Relaxed point defects in ZrAg3O4 (C2/m)

Each is one defect in a periodic cell, named by the atoms that it adds and removes. Nearby atoms may have rearranged, and its site needn't be the most stable one. Unless it was free, the lattice is the bulk crystal's, which may come from another functional.

One O vacancy (Ag24O31Zr8), relaxed in r2SCAN:
63
Lattice="7.8534 1.6246 -6.5208 -6.4158 8.1044 0.3849 20.68 11.3469 -7.3117" pbc="T T T"
O 23.218 16.215 -12.711
Ag 25.207 12.967 -12.371
O 20.855 14.581 -11.723
O 20.851 17.866 -11.736
Ag 21.389 12.953 -10.403
Ag 21.366 16.239 -10.412
Ag 21.392 9.798 -10.335
Ag 14.989 14.54 -9.957
O 21.945 11.394 -9.039
O 15.576 9.718 -8.702
O 15.524 12.928 -8.661
O 15.494 16.209 -8.701
Ag 17.632 9.692 -8.495
Ag 17.577 12.977 -8.382
Ag 17.546 16.207 -8.402
O 9.178 11.444 -8.318
Ag 11.002 14.637 -8.274
Ag 11.109 8.122 -8.071
Ag 11.228 11.421 -8.121
O 19.615 12.998 -8.11
O 13.163 8.115 -7.773
O 13.252 11.339 -7.806
O 13.247 17.838 -7.811
O 13.137 14.586 -7.707
O 6.816 9.834 -7.439
O 6.779 13.027 -7.413
Zr 14.322 9.741 -7.004
Zr 14.241 12.993 -6.93
Zr 14.249 16.212 -6.949
Zr 13.98 6.514 -6.766
Zr 7.764 8.154 -6.563
Zr 7.924 11.39 -6.622
Zr 7.821 1.645 -6.47
Zr 7.856 4.891 -6.541
O 15.335 8.021 -6.298
O 15.309 11.344 -6.132
O 8.919 13.118 -5.894
O 8.951 3.268 -5.761
O 8.887 6.562 -5.794
O 8.936 9.772 -5.819
Ag 10.959 13.062 -5.585
Ag 10.958 16.16 -5.593
Ag 10.986 9.743 -5.531
Ag 10.883 6.529 -5.411
O 2.489 8.107 -5.348
O 13.054 9.71 -5.252
Ag 4.532 8.156 -5.086
Ag 4.587 11.385 -5.108
Ag 4.601 4.887 -5.01
O 6.578 8.215 -4.883
O 6.662 11.401 -4.871
O 6.7 4.903 -4.746
O 6.51 14.6 -4.677
O 0.156 9.722 -4.457
Ag 7.15 9.728 -3.524
Ag 7.393 6.358 -3.367
Ag 0.704 8.189 -3.112
Ag 0.98 11.568 -2.962
O 1.223 3.261 -1.786
O 1.197 6.544 -1.822
Ag 3.286 3.287 -1.544
Ag -3.089 8.176 -1.144
O -1.091 4.871 -0.834
